Relaxed structures from a DFT study of Br on N's site in free-standing monolayer h-BN

They can include metastable forms and reference structures, such as a clean host or a free molecule. Learned potentials proposed many of the starting structures, and made any amorphous part.

A slab (B81BrN80, charge +1, net moment 1 μB), relaxed in HSE06:
162
Lattice="22.4557 0 0 -11.2278 19.4472 0 0 0 16" pbc="T T F"
N 14.97 1.435 6.638
N 17.467 1.426 6.629
B 16.221 2.15 6.637
N 16.236 3.59 6.648
N 7.48 14.408 6.637
N 9.98 14.426 6.648
B 6.227 15.117 6.635
B 8.725 15.134 6.636
N 3.727 16.557 6.643
N 6.22 16.555 6.621
N 8.721 16.574 6.628
B 4.972 17.276 6.627
B 7.464 17.274 6.618
B 9.965 17.308 6.65
N 4.972 18.717 6.622
N 7.454 18.709 6.612
B 3.73 19.442 6.635
B 6.217 19.435 6.618
B 8.686 19.42 6.632
B 9.974 0.001 6.705
B 22.328 0.165 6.716
N 9.982 1.443 6.705
N 12.476 1.439 6.666
N 19.966 1.403 6.653
B 21.287 1.968 6.717
B 18.724 2.136 6.651
B 8.737 2.166 6.732
B 11.231 2.164 6.685
B 13.726 2.158 6.653
N 8.745 3.608 6.731
N 11.238 3.604 6.685
N 13.735 3.599 6.658
N 18.746 3.567 6.669
B -2.431 4.23 6.721
B 9.994 4.327 6.705
B 12.487 4.322 6.671
B 14.987 4.316 6.656
B 17.494 4.298 6.663
N -2.456 5.691 6.73
N 17.49 5.738 6.678
N 7.501 5.771 6.75
N 9.994 5.769 6.701
N 12.49 5.765 6.674
N 14.988 5.756 6.665
B -3.708 6.438 6.704
B 8.747 6.49 6.716
B 11.243 6.489 6.684
B 13.74 6.482 6.67
B 16.239 6.469 6.675
N -3.724 7.888 6.708
N -1.236 7.885 6.739
N 6.249 7.93 6.731
N 8.745 7.932 6.701
N 11.241 7.93 6.681
N 13.736 7.925 6.675
N 16.233 7.912 6.684
B -4.972 8.624 6.698
B -2.484 8.615 6.721
B 0.003 8.621 6.75
B 4.997 8.644 6.732
B 14.985 8.644 6.681
B 7.496 8.652 6.705
B 9.994 8.652 6.685
B 12.488 8.65 6.676
N -4.985 10.073 6.703
N -2.493 10.063 6.719
N -0.002 10.065 6.731
N 2.493 10.072 6.725
N 4.993 10.084 6.705
N 7.493 10.091 6.685
N 9.99 10.095 6.674
N 12.484 10.094 6.675
N 14.977 10.087 6.686
B -6.234 10.806 6.697
B -3.74 10.795 6.713
B -1.249 10.788 6.722
B 1.242 10.79 6.722
B 3.74 10.798 6.706
B 6.242 10.805 6.685
B 8.739 10.813 6.672
B 11.236 10.819 6.671
B 13.73 10.816 6.681
N -3.75 12.24 6.715
N -1.256 12.233 6.717
N 1.239 12.233 6.707
N 3.736 12.237 6.686
N 6.237 12.245 6.666
N -6.245 12.255 6.703
N 8.737 12.256 6.658
N 11.231 12.262 6.665
N 13.721 12.263 6.684
B -7.492 12.99 6.698
B -4.997 12.971 6.713
B -2.504 12.96 6.717
B -0.009 12.956 6.709
B 2.487 12.955 6.69
B 4.983 12.958 6.667
B 7.484 12.969 6.653
B 9.984 12.981 6.656
B 12.474 12.99 6.675
N -7.506 14.439 6.708
N -5.007 14.417 6.72
N -2.509 14.404 6.717
N -0.013 14.398 6.701
N 2.483 14.396 6.676
N 4.979 14.398 6.65
N 12.466 14.438 6.679
B -6.256 15.15 6.722
B -3.757 15.133 6.723
B -1.259 15.122 6.709
B 1.234 15.118 6.685
B 3.73 15.118 6.656
B -8.754 15.178 6.704
B 11.222 15.162 6.663
N -8.775 16.636 6.731
N -6.265 16.595 6.74
N -3.76 16.574 6.731
N -1.262 16.565 6.707
N 1.234 16.56 6.676
N 11.214 16.612 6.668
B -2.51 17.289 6.722
B -0.013 17.285 6.69
B 2.482 17.279 6.656
B -10.028 17.387 6.721
N -2.506 18.731 6.725
N -0.01 18.725 6.686
N 2.483 18.721 6.65
N 9.95 18.75 6.652
B 1.238 19.444 6.667
B 4.973 0.018 6.834
B 7.476 0.009 6.755
N 7.488 1.448 6.761
B 6.248 2.172 6.812
N -1.164 3.455 6.781
N 6.255 3.612 6.82
B 7.501 4.332 6.765
N 0.019 5.71 6.838
N 5.008 5.771 6.82
B -1.224 6.435 6.762
B 1.255 6.458 6.834
B 3.758 6.486 6.812
B 6.255 6.491 6.765
N 1.252 7.901 6.778
N 3.751 7.922 6.761
B 2.498 8.631 6.755
B -7.514 17.33 6.762
B -5.008 17.3 6.75
N -5.007 18.742 6.778
N -7.521 18.77 6.838
N -10.065 18.872 6.781
N 4.997 1.457 6.863
B 5.012 4.334 6.879
N 2.513 5.76 6.863
B 2.46 0.059 6.957
B 3.768 2.183 7.013
N 3.772 3.618 7.002
B 0.033 4.262 6.956
B 2.527 4.333 7.013
N 2.526 1.472 7.217
N 1.29 3.612 7.217
B 1.431 2.267 7.694
Br 0.557 1.762 9.388

A slab (B81BrN80, charge +1, net moment 1 μB), relaxed in HSE06:
162
Lattice="22.4557 0 0 -11.2278 19.4472 0 0 0 16" pbc="T T F"
B 12.468 -0.001 0.048
B 4.986 12.958 0.05
N -0.007 14.401 0.045
N 2.489 14.4 0.037
N 4.984 14.4 0.042
B 1.24 15.121 0.038
B 3.734 15.119 0.037
N 1.24 16.563 0.036
N 3.735 16.562 0.037
B -0.007 17.285 0.049
B 2.485 17.282 0.036
N 2.488 18.724 0.04
B 9.977 0.001 0.081
N 9.979 1.442 0.087
N 12.472 1.44 0.053
N 14.965 1.438 0.057
N 17.456 1.434 0.103
B 8.737 2.164 0.12
B 11.226 2.163 0.069
B 13.716 2.161 0.054
B 16.204 2.16 0.078
B 18.683 2.159 0.15
N 8.737 3.604 0.119
N 11.23 3.602 0.071
N 13.724 3.601 0.058
N 16.22 3.598 0.08
N 18.721 3.59 0.144
B 9.985 4.325 0.091
B 12.476 4.324 0.062
B 14.968 4.322 0.066
B 17.462 4.32 0.105
N 7.491 5.766 0.137
N 9.984 5.764 0.086
N 12.478 5.763 0.061
N 14.974 5.76 0.065
N 17.471 5.754 0.099
B -3.74 6.474 0.124
B 8.739 6.486 0.102
B 11.231 6.485 0.069
B 13.724 6.483 0.059
B 16.218 6.481 0.076
N -3.738 7.911 0.105
N 6.242 7.925 0.121
N 8.737 7.925 0.086
N 11.231 7.925 0.064
N 13.726 7.923 0.058
N 16.221 7.919 0.071
B -4.989 8.639 0.08
B -2.494 8.635 0.113
B 4.995 8.645 0.122
B 7.49 8.645 0.092
B 9.984 8.645 0.069
B 12.478 8.644 0.058
B 14.972 8.643 0.061
N -4.99 10.079 0.071
N -2.496 10.074 0.088
N -0.002 10.075 0.107
N 2.494 10.078 0.105
N 4.99 10.082 0.089
N 7.487 10.085 0.073
N 9.983 10.086 0.062
N 12.477 10.086 0.058
N 14.971 10.084 0.061
B -6.238 10.803 0.066
B -3.744 10.8 0.074
B -1.25 10.799 0.085
B 1.245 10.799 0.091
B 3.742 10.8 0.082
B 6.238 10.802 0.071
B 8.735 10.803 0.063
B 11.229 10.804 0.06
B 13.723 10.805 0.062
N -6.242 12.247 0.071
N -3.747 12.242 0.067
N -1.252 12.239 0.064
N 1.243 12.238 0.061
N 3.739 12.24 0.056
N 6.236 12.242 0.055
N 8.733 12.245 0.059
N 11.228 12.248 0.066
N 13.721 12.249 0.071
B -7.488 12.968 0.081
B -4.994 12.965 0.074
B -2.5 12.962 0.063
B -0.005 12.96 0.056
B 2.49 12.959 0.05
B 7.482 12.958 0.056
B 9.98 12.962 0.067
B 12.474 12.966 0.077
N -7.494 14.415 0.105
N -4.999 14.409 0.087
N -2.502 14.404 0.063
N 7.481 14.402 0.058
N 9.979 14.409 0.081
N 12.471 14.414 0.1
B -8.739 15.132 0.124
B -6.244 15.131 0.113
B -3.748 15.126 0.084
B -1.254 15.123 0.055
B 6.229 15.115 0.052
B 8.725 15.114 0.079
B 11.225 15.123 0.106
N -3.751 16.569 0.106
N -1.255 16.565 0.06
N 6.228 16.559 0.062
N 8.723 16.561 0.104
N 11.222 16.578 0.145
B -2.5 17.287 0.09
B 4.977 17.279 0.052
B 7.468 17.27 0.095
N -2.501 18.729 0.104
N -0.006 18.726 0.055
N 4.98 18.722 0.061
N 7.467 18.716 0.12
B 3.729 19.445 0.051
B 6.215 19.44 0.094
B 7.485 0.003 0.15
N 7.486 1.444 0.158
N 19.945 1.417 0.209
B 6.25 2.168 0.215
N 6.246 3.606 0.212
B 7.495 4.328 0.154
B 19.963 4.31 0.191
N -2.484 5.741 0.174
N 4.998 5.766 0.212
B -1.241 6.473 0.204
B 3.755 6.489 0.216
B 6.248 6.488 0.154
N -1.244 7.907 0.153
N 1.249 7.914 0.19
N 3.746 7.922 0.16
B 0.001 8.638 0.151
B 2.498 8.641 0.152
N -8.746 16.586 0.174
N -6.249 16.577 0.152
B -7.49 17.296 0.203
B -4.994 17.29 0.15
B 9.964 17.261 0.151
B 12.467 17.294 0.192
N -4.997 18.733 0.189
N 9.952 18.725 0.209
B 8.692 19.423 0.178
B 4.995 0.007 0.266
N 4.996 1.448 0.285
B 21.112 2.168 0.285
N -1.215 3.564 0.281
B 5.01 4.333 0.265
N 0.008 5.744 0.298
N 2.504 5.764 0.286
B 1.256 6.483 0.267
N -7.497 18.743 0.298
N -9.996 18.774 0.281
B 11.186 19.36 0.286
B 2.506 0.019 0.419
B 3.776 2.177 0.413
N 3.759 3.611 0.384
B 0.022 4.322 0.419
B 2.526 4.342 0.413
N 2.522 1.452 0.621
N 1.271 3.618 0.621
B 1.42 2.26 0.972
Br 0.145 1.524 2.38

A slab (B81BrN80), relaxed in HSE06:
162
Lattice="22.4557 0 0 -11.2278 19.4472 0 0 0 16" pbc="T T F"
B -2.468 4.323 6.649
B 2.468 4.323 6.649
B 0 4.372 6.62
N -2.482 5.767 6.605
N 0 5.796 6.578
N 2.482 5.767 6.604
N 4.972 5.751 6.639
N 17.484 5.751 6.64
B -3.732 6.483 6.612
B -1.249 6.505 6.58
B 1.249 6.505 6.579
B 3.732 6.483 6.611
B 6.224 6.471 6.643
B 16.232 6.471 6.644
N -3.738 7.925 6.597
N -1.248 7.942 6.569
N 1.248 7.942 6.568
N 3.738 7.925 6.597
N 6.23 7.914 6.629
N 16.226 7.914 6.629
B -4.986 8.642 6.615
B 4.987 8.642 6.615
B 7.48 8.632 6.642
B 14.976 8.632 6.643
B -2.496 8.656 6.586
B 0 8.661 6.571
B 2.496 8.656 6.585
N -4.989 10.084 6.624
N -2.496 10.096 6.598
N 0 10.1 6.586
N 2.496 10.096 6.598
N 4.989 10.084 6.624
B -3.745 10.812 6.624
B -1.249 10.819 6.605
B 1.249 10.819 6.605
B 3.745 10.812 6.623
B 6.238 10.801 6.65
N -1.249 12.259 6.636
N 1.249 12.259 6.636
B -1.044 2.188 6.74
B 1.044 2.188 6.74
B 6.181 2.153 6.747
B 8.708 2.155 6.743
B 11.228 2.155 6.743
B 13.748 2.155 6.743
B 16.275 2.153 6.747
N -1.213 3.614 6.655
N 1.213 3.614 6.655
N 3.697 3.589 6.687
N 6.205 3.592 6.707
N 8.716 3.594 6.716
N 11.228 3.594 6.72
N 13.74 3.594 6.717
N 16.251 3.592 6.707
N 18.759 3.589 6.687
B 4.957 4.308 6.676
B 7.463 4.309 6.696
B 9.973 4.31 6.705
B 12.483 4.31 6.706
B 14.993 4.309 6.696
B 17.499 4.308 6.677
N 7.472 5.75 6.666
N 9.975 5.75 6.68
N 12.48 5.75 6.68
N 14.984 5.75 6.666
B 8.725 6.468 6.665
B 11.228 6.468 6.673
B 13.731 6.468 6.665
N 8.728 7.909 6.652
N 11.228 7.908 6.661
N 13.728 7.909 6.652
B 9.978 8.628 6.659
B 12.478 8.628 6.659
N 7.483 10.074 6.65
N 9.979 10.069 6.669
N 12.477 10.069 6.669
N 14.973 10.074 6.651
B -6.238 10.801 6.65
B 8.732 10.791 6.674
B 11.228 10.788 6.686
B 13.724 10.791 6.674
N -6.239 12.242 6.678
N 6.239 12.242 6.678
N 8.733 12.232 6.707
N 11.228 12.228 6.727
N 13.723 12.232 6.707
N -3.746 12.253 6.652
N 3.746 12.253 6.652
B 9.981 12.948 6.75
B 12.475 12.948 6.75
B -4.995 12.97 6.684
B -2.499 12.977 6.662
B 0 12.979 6.653
B 2.499 12.977 6.662
B 4.995 12.97 6.684
B 7.488 12.958 6.715
B 14.968 12.958 6.715
N -4.999 14.412 6.722
N -2.501 14.417 6.698
N 0 14.419 6.689
N 2.501 14.417 6.698
N 4.999 14.412 6.722
B -3.752 15.135 6.726
B -1.251 15.137 6.709
B 1.251 15.137 6.709
B 3.752 15.135 6.726
N -1.253 16.578 6.738
N 1.253 16.578 6.738
B 0 17.295 6.746
B 4.94 0.003 6.81
B 7.456 0.003 6.769
B 9.971 0.002 6.76
B 12.485 0.002 6.76
B 15 0.003 6.769
B 17.516 0.003 6.81
N 2.329 1.44 6.818
N 4.91 1.442 6.777
N 7.446 1.442 6.757
N 9.968 1.441 6.753
N 12.488 1.441 6.753
N 15.01 1.442 6.757
N 17.546 1.442 6.777
N 20.127 1.44 6.818
B 3.632 2.15 6.757
B 18.824 2.15 6.757
N -7.49 14.399 6.761
N 7.49 14.399 6.761
N 9.981 14.386 6.821
N 12.475 14.386 6.821
B -6.248 15.13 6.764
B 6.249 15.13 6.764
B 8.738 15.112 6.823
B 13.718 15.112 6.823
N -6.258 16.572 6.805
N -3.758 16.577 6.755
N 3.758 16.576 6.755
N 6.258 16.572 6.805
B -5.011 17.294 6.784
B -2.507 17.295 6.754
B 2.507 17.295 6.753
B 5.012 17.294 6.784
N -5.027 18.736 6.786
N -2.513 18.735 6.764
N 0 18.735 6.76
N 2.513 18.735 6.764
N 5.027 18.736 6.786
B 11.228 15.099 6.89
N -8.743 16.551 6.892
N 8.743 16.551 6.892
B -7.509 17.29 6.869
B 7.509 17.29 6.869
N -7.538 18.736 6.883
N 7.539 18.736 6.883
B 2.428 0 7.001
B 20.028 0 7
N 11.228 16.531 7.033
B 9.985 17.253 7.05
B 12.471 17.253 7.05
N -9.99 18.683 7.26
N 9.99 18.683 7.26
B 11.228 19.228 7.726
Br 0 0.798 9.432

A slab (B81BrN80), relaxed in HSE06:
162
Lattice="22.4557 0 0 -11.2278 19.4472 0 0 0 16" pbc="T T F"
N 12.472 1.437 6.634
N 14.967 1.433 6.604
N 17.464 1.425 6.605
N 19.963 1.402 6.646
B 16.219 2.149 6.611
B 18.721 2.134 6.642
B 13.722 2.156 6.62
N 13.731 3.597 6.626
N 16.233 3.588 6.631
B 12.484 4.321 6.64
B 14.983 4.313 6.634
N 12.486 5.762 6.643
N 14.984 5.754 6.649
B 13.735 6.48 6.648
N 11.237 7.928 6.65
N 9.986 10.093 6.643
B 8.736 10.812 6.64
B 11.232 10.816 6.649
N 6.233 12.243 6.635
N 8.733 12.253 6.627
N 11.228 12.26 6.649
B 4.98 12.956 6.64
B 7.481 12.966 6.62
B 9.979 12.98 6.634
N 4.976 14.396 6.617
N 7.477 14.406 6.604
N 9.976 14.424 6.631
B 3.727 15.115 6.626
B 6.223 15.116 6.599
B 8.723 15.133 6.611
N 3.725 16.556 6.608
N 6.218 16.554 6.583
N 8.718 16.573 6.605
B 2.478 17.278 6.626
B 4.971 17.275 6.589
B 7.462 17.272 6.587
B 9.961 17.307 6.641
N 2.48 18.719 6.616
N 4.97 18.716 6.583
N 7.452 18.707 6.583
N 9.948 18.748 6.646
B 1.235 19.443 6.639
B 3.727 19.439 6.599
B 6.213 19.434 6.587
B 8.685 19.42 6.617
B 9.969 -0.001 6.696
B 22.326 0.16 6.726
N 9.978 1.441 6.688
B 21.282 1.968 6.727
B 8.734 2.164 6.722
B 11.227 2.16 6.658
N 8.74 3.605 6.715
N 11.234 3.602 6.654
N 18.743 3.565 6.673
B -2.434 4.229 6.74
B 9.988 4.325 6.678
B 17.49 4.297 6.662
N 17.486 5.736 6.686
N 7.496 5.768 6.734
N 9.99 5.766 6.67
B -3.711 6.435 6.725
B 8.743 6.488 6.69
B 11.238 6.486 6.653
B 16.236 6.467 6.674
N -3.727 7.886 6.734
N 6.245 7.927 6.715
N 8.741 7.929 6.671
N 13.733 7.923 6.658
N 16.229 7.91 6.69
B -4.976 8.623 6.717
B 4.994 8.642 6.723
B 7.492 8.648 6.679
B 12.484 8.648 6.654
B 14.981 8.64 6.679
B 9.989 8.65 6.653
N -4.989 10.071 6.727
N 2.49 10.071 6.732
N 4.989 10.081 6.69
N 7.489 10.089 6.655
N 12.48 10.092 6.658
N 14.973 10.085 6.691
B -6.236 10.805 6.715
B -3.744 10.792 6.743
B 1.24 10.789 6.735
B 3.737 10.795 6.697
B 6.237 10.804 6.659
B 13.726 10.814 6.679
N -3.753 12.238 6.746
N -1.259 12.232 6.741
N 1.236 12.231 6.712
N 3.733 12.235 6.67
N -6.248 12.252 6.727
N 13.718 12.261 6.69
B -7.496 12.987 6.717
B -5.001 12.97 6.742
B -2.506 12.958 6.744
B -0.012 12.954 6.721
B 2.483 12.953 6.68
B 12.471 12.988 6.674
N -7.51 14.437 6.733
N -2.512 14.402 6.74
N -0.015 14.396 6.706
N 2.48 14.395 6.658
N 12.463 14.436 6.686
B -3.76 15.129 6.75
B -1.263 15.12 6.72
B 1.232 15.116 6.674
B -8.758 15.176 6.725
B 11.219 15.159 6.661
N -1.264 16.563 6.711
N 1.231 16.558 6.658
N 11.212 16.61 6.673
B -2.512 17.287 6.733
B -0.016 17.281 6.679
B -10.03 17.386 6.74
N -2.509 18.729 6.73
N -0.013 18.723 6.669
B 7.473 0.005 6.766
N 7.485 1.446 6.765
B 6.243 2.17 6.823
N -1.167 3.455 6.802
N 6.25 3.61 6.824
B 7.496 4.328 6.756
N -2.46 5.689 6.758
N 5.004 5.769 6.825
B -1.229 6.435 6.795
B 3.753 6.482 6.824
B 6.249 6.488 6.757
N -1.24 7.884 6.773
N 1.248 7.9 6.802
N 3.747 7.92 6.766
B -2.486 8.614 6.753
B 0 8.619 6.779
B 2.493 8.63 6.768
N -2.497 10.062 6.751
N -0.005 10.063 6.756
B -1.253 10.787 6.75
N -5.01 14.415 6.751
B -6.258 15.148 6.752
N -8.778 16.633 6.757
N -6.267 16.592 6.772
N -3.763 16.572 6.755
B -7.517 17.326 6.794
B -5.011 17.299 6.778
N -5.01 18.739 6.801
N -10.067 18.869 6.801
B 4.971 0.017 6.861
N 4.994 1.455 6.886
B 5.009 4.332 6.891
N 0.015 5.709 6.871
N 2.509 5.758 6.887
B 1.252 6.457 6.862
N -7.524 18.766 6.87
B 2.458 0.056 6.986
B 3.765 2.179 7.042
N 3.769 3.616 7.028
B 0.03 4.261 6.987
B 2.522 4.332 7.042
N 2.524 1.468 7.248
N 1.286 3.612 7.248
B 1.431 2.267 7.713
Br 0.548 1.756 9.417

A slab (B81BrN80, charge -1, net moment 1 μB), relaxed in HSE06:
162
Lattice="22.4557 0 0 -11.2278 19.4472 0 0 0 16" pbc="T T F"
N -1.158 3.458 6.537
B -2.411 4.213 6.533
N -2.453 5.689 6.511
N 17.492 5.733 6.524
B -3.7 6.428 6.507
B -1.222 6.431 6.538
B 16.245 6.462 6.53
N -3.723 7.886 6.492
N -1.237 7.888 6.518
N 13.735 7.923 6.542
N 16.233 7.909 6.509
B -4.97 8.621 6.495
B -2.481 8.613 6.5
B 14.985 8.64 6.518
N -4.986 10.072 6.488
N -2.494 10.064 6.5
N -0.002 10.066 6.548
N 12.481 10.094 6.541
N 14.975 10.086 6.505
B -6.233 10.807 6.493
B -3.74 10.793 6.494
B -1.249 10.788 6.524
B 13.728 10.819 6.517
N -3.75 12.24 6.497
N -1.256 12.234 6.532
N -6.246 12.255 6.488
N 13.719 12.264 6.508
B -7.495 12.993 6.494
B -4.998 12.973 6.494
B -2.503 12.96 6.519
B 12.472 12.999 6.529
N -7.507 14.441 6.492
N -5.006 14.417 6.5
N -2.508 14.404 6.532
N 12.463 14.443 6.523
B -3.758 15.132 6.525
B -8.759 15.189 6.506
B -6.257 15.153 6.5
N -8.775 16.639 6.511
N -6.263 16.593 6.518
N -3.759 16.573 6.548
B -7.517 17.334 6.538
B -10.032 17.414 6.533
N -10.06 18.877 6.537
B 7.47 0.006 6.634
B 9.97 0 6.628
B -0.125 0.246 6.56
N 9.978 1.442 6.642
B -1.097 1.929 6.56
B 11.229 2.16 6.643
N 11.235 3.602 6.634
N 13.735 3.597 6.626
N 16.24 3.586 6.621
N 18.752 3.56 6.577
B 9.986 4.323 6.648
B 12.488 4.319 6.617
B 14.994 4.309 6.602
B 17.508 4.287 6.572
N 0.018 5.714 6.619
N 9.99 5.766 6.636
N 12.488 5.762 6.592
N 14.989 5.753 6.561
B 11.239 6.485 6.603
B 13.741 6.478 6.564
N 1.25 7.901 6.614
N 8.741 7.929 6.635
N 11.238 7.929 6.584
B 0.003 8.616 6.557
B 2.493 8.626 6.632
B 7.49 8.648 6.647
B 12.487 8.65 6.555
B 9.988 8.652 6.602
N 2.492 10.072 6.608
N 4.99 10.081 6.64
N 7.49 10.09 6.632
N 9.987 10.095 6.591
B 1.242 10.789 6.58
B 3.738 10.795 6.627
B 6.237 10.806 6.641
B 8.737 10.816 6.615
B 11.233 10.822 6.563
N 1.239 12.233 6.585
N 3.735 12.237 6.632
N 8.735 12.258 6.623
N 11.229 12.265 6.559
B -0.009 12.955 6.565
B 2.486 12.955 6.62
B 9.981 12.991 6.6
N -0.013 14.398 6.581
N 2.482 14.396 6.641
N 9.978 14.432 6.619
B -1.261 15.122 6.566
B 1.235 15.118 6.622
B 11.219 15.179 6.571
N -1.261 16.564 6.585
N 1.233 16.559 6.642
N 11.212 16.62 6.576
B -5.012 17.303 6.558
B -2.511 17.289 6.581
B -0.013 17.283 6.621
N -5.008 18.74 6.615
N -2.507 18.73 6.609
N -0.01 18.724 6.634
N -7.518 18.766 6.62
B 4.964 0.019 6.672
B 2.449 0.059 6.73
N 7.48 1.446 6.675
N 12.476 1.438 6.653
N 14.974 1.433 6.694
N 17.477 1.425 6.743
N 19.987 1.399 6.745
B 16.237 2.145 6.688
B 18.756 2.125 6.699
B 6.228 2.166 6.741
B 8.729 2.163 6.665
B 13.731 2.155 6.658
N 8.738 3.605 6.677
B 0.028 4.252 6.73
B 7.487 4.324 6.721
N 7.493 5.767 6.706
B 1.251 6.45 6.671
B 3.742 6.471 6.74
B 6.241 6.483 6.721
B 8.74 6.486 6.658
N 3.745 7.916 6.673
N 6.243 7.926 6.676
B 4.99 8.639 6.664
N 6.236 12.246 6.651
B 4.983 12.96 6.658
B 7.484 12.974 6.655
N 4.978 14.398 6.69
N 7.481 14.412 6.692
B 3.73 15.118 6.684
B 6.227 15.122 6.719
B 8.729 15.15 6.686
N 3.726 16.557 6.713
N 8.725 16.584 6.741
B 2.482 17.28 6.684
B 9.971 17.342 6.698
N 2.483 18.72 6.691
N 9.958 18.77 6.745
B 1.24 19.443 6.66
B 3.734 19.44 6.721
N 4.982 1.453 6.763
N 6.243 3.607 6.78
B 4.989 4.321 6.845
N 2.501 5.749 6.763
N 4.997 5.764 6.779
N 6.219 16.555 6.767
B 4.976 17.278 6.756
B 7.469 17.281 6.787
N 4.971 18.716 6.768
N 7.452 18.708 6.824
B 6.225 19.435 6.788
B 8.699 19.428 6.794
B 3.728 2.164 6.928
B 2.49 4.307 6.927
N 2.49 1.452 7.04
N 1.255 3.592 7.04
N 3.753 3.607 6.961
B 1.304 2.194 7.502
Br 0.906 1.964 9.512

A slab (B81BrN80, charge +2), relaxed in rev-vdW-DF2:
162
Lattice="22.5838 0 0 -11.2919 19.5581 0 0 0 16" pbc="T T F"
B 11.292 6.521 6.841
N 11.292 7.968 6.83
B 10.038 8.692 6.843
B 12.545 8.692 6.842
B 11.292 2.176 6.947
N 8.784 3.623 6.941
N 11.292 3.623 6.9
N 13.8 3.623 6.939
B 10.04 4.35 6.893
B 12.544 4.35 6.892
N 7.529 5.796 6.934
N 10.037 5.796 6.858
N 12.546 5.796 6.857
N 15.055 5.796 6.93
B 8.787 6.522 6.878
B 13.797 6.522 6.875
N 8.783 7.968 6.863
N 13.801 7.968 6.86
N 16.309 7.969 6.95
B 7.532 8.693 6.903
B 15.052 8.694 6.899
N 7.529 10.141 6.91
N 10.037 10.141 6.859
N 12.546 10.141 6.857
N 15.055 10.141 6.906
B 8.784 10.861 6.896
B 11.292 10.861 6.871
B 13.8 10.861 6.893
N 8.783 12.313 6.939
N 11.292 12.313 6.921
N 13.801 12.313 6.937
B 10.04 0.003 7.022
B 12.544 0.002 7.021
N 10.038 1.45 6.979
N 12.546 1.45 6.978
B 8.791 2.177 6.988
B 13.793 2.177 6.987
B 7.538 4.352 6.974
B 15.046 4.352 6.971
B 6.283 6.526 6.982
B 16.3 6.526 6.977
N 6.275 7.969 6.955
B 5.026 8.698 7.005
B 17.558 8.698 7.001
N -5.02 10.141 6.99
N 5.02 10.141 6.994
B -3.767 10.867 7.032
B 3.767 10.867 7.035
B 6.276 10.864 6.959
B 16.308 10.864 6.955
N -6.274 12.313 6.982
N -3.765 12.314 7.035
N 3.765 12.314 7.037
N 6.274 12.313 6.985
B -5.019 13.036 7.024
B 5.019 13.035 7.027
B 7.527 13.03 6.988
B 10.037 13.027 6.963
B 12.547 13.027 6.962
B 15.056 13.03 6.985
N 0 18.836 7.029
B 7.537 0.002 7.097
B 15.047 0.002 7.096
N 7.532 1.451 7.061
N 15.052 1.451 7.06
B 6.296 2.181 7.119
B 16.288 2.181 7.117
N 6.278 3.625 7.071
N 16.306 3.624 7.067
B 5.042 4.36 7.144
B 17.542 4.36 7.14
N 5.023 5.798 7.08
N 17.561 5.798 7.076
B 3.782 6.536 7.137
B 18.802 6.536 7.132
N -3.768 7.971 7.078
N 3.768 7.971 7.082
B -2.516 8.7 7.115
B 2.516 8.7 7.119
N -2.511 10.14 7.076
N 0 10.139 7.117
N 2.511 10.14 7.079
B -1.256 10.868 7.088
B 1.256 10.868 7.089
N -1.255 12.313 7.067
N 1.255 12.313 7.067
B -2.51 13.038 7.055
B 0 13.039 7.065
B 2.51 13.038 7.057
N -7.528 14.483 7.054
N -5.02 14.487 7.062
N -2.511 14.488 7.064
N 0 14.488 7.061
N 2.51 14.488 7.065
N 5.02 14.487 7.065
N 7.527 14.483 7.058
N 10.037 14.483 7.055
N 12.547 14.483 7.054
B -6.27 15.203 7.093
B -3.763 15.209 7.077
B -1.254 15.212 7.064
B 1.254 15.212 7.064
B 3.762 15.209 7.079
B 6.27 15.203 7.096
B 8.778 15.189 7.109
B 11.292 15.185 7.121
B 13.806 15.189 7.106
N -3.766 16.662 7.102
N -1.255 16.662 7.065
N 1.255 16.662 7.064
N 3.766 16.662 7.103
B -2.506 17.385 7.078
B 0 17.386 7.053
B 2.506 17.385 7.078
N -2.51 18.836 7.063
N 2.51 18.836 7.062
N -1.256 7.968 7.197
N 1.256 7.968 7.199
B 0 8.701 7.175
N -8.776 16.647 7.241
N 8.776 16.647 7.243
N -6.275 16.66 7.17
N 6.274 16.66 7.172
B -5.011 17.381 7.152
B 5.011 17.381 7.153
N -5.019 18.835 7.173
N 5.019 18.835 7.174
N 5.034 1.45 7.253
N 17.55 1.45 7.252
N 3.777 3.629 7.315
N 18.807 3.629 7.312
N -2.518 5.808 7.27
N 2.518 5.808 7.273
B -1.264 6.54 7.298
B 1.264 6.54 7.3
N 11.292 16.646 7.292
B -7.515 17.367 7.269
B 7.515 17.367 7.271
B -6.251 19.556 7.275
B 6.251 19.556 7.275
B 3.828 2.191 7.39
B 18.756 2.191 7.388
B 2.557 4.393 7.4
B 20.027 4.392 7.398
N 0 5.8 7.419
B 10.021 17.321 7.375
B 12.563 17.321 7.374
N -7.524 18.831 7.392
N 7.524 18.831 7.393
B 0 4.398 7.627
B -8.737 19.531 7.607
B 8.737 19.531 7.607
N 2.561 1.445 7.678
N 20.023 1.446 7.678
N -1.279 3.667 7.689
N 1.278 3.667 7.689
N -10.01 18.79 7.669
N 10.009 18.79 7.669
B 1.523 2.326 7.922
B 21.061 2.326 7.922
B 11.292 19.248 7.91
Br 0 1.442 9.17
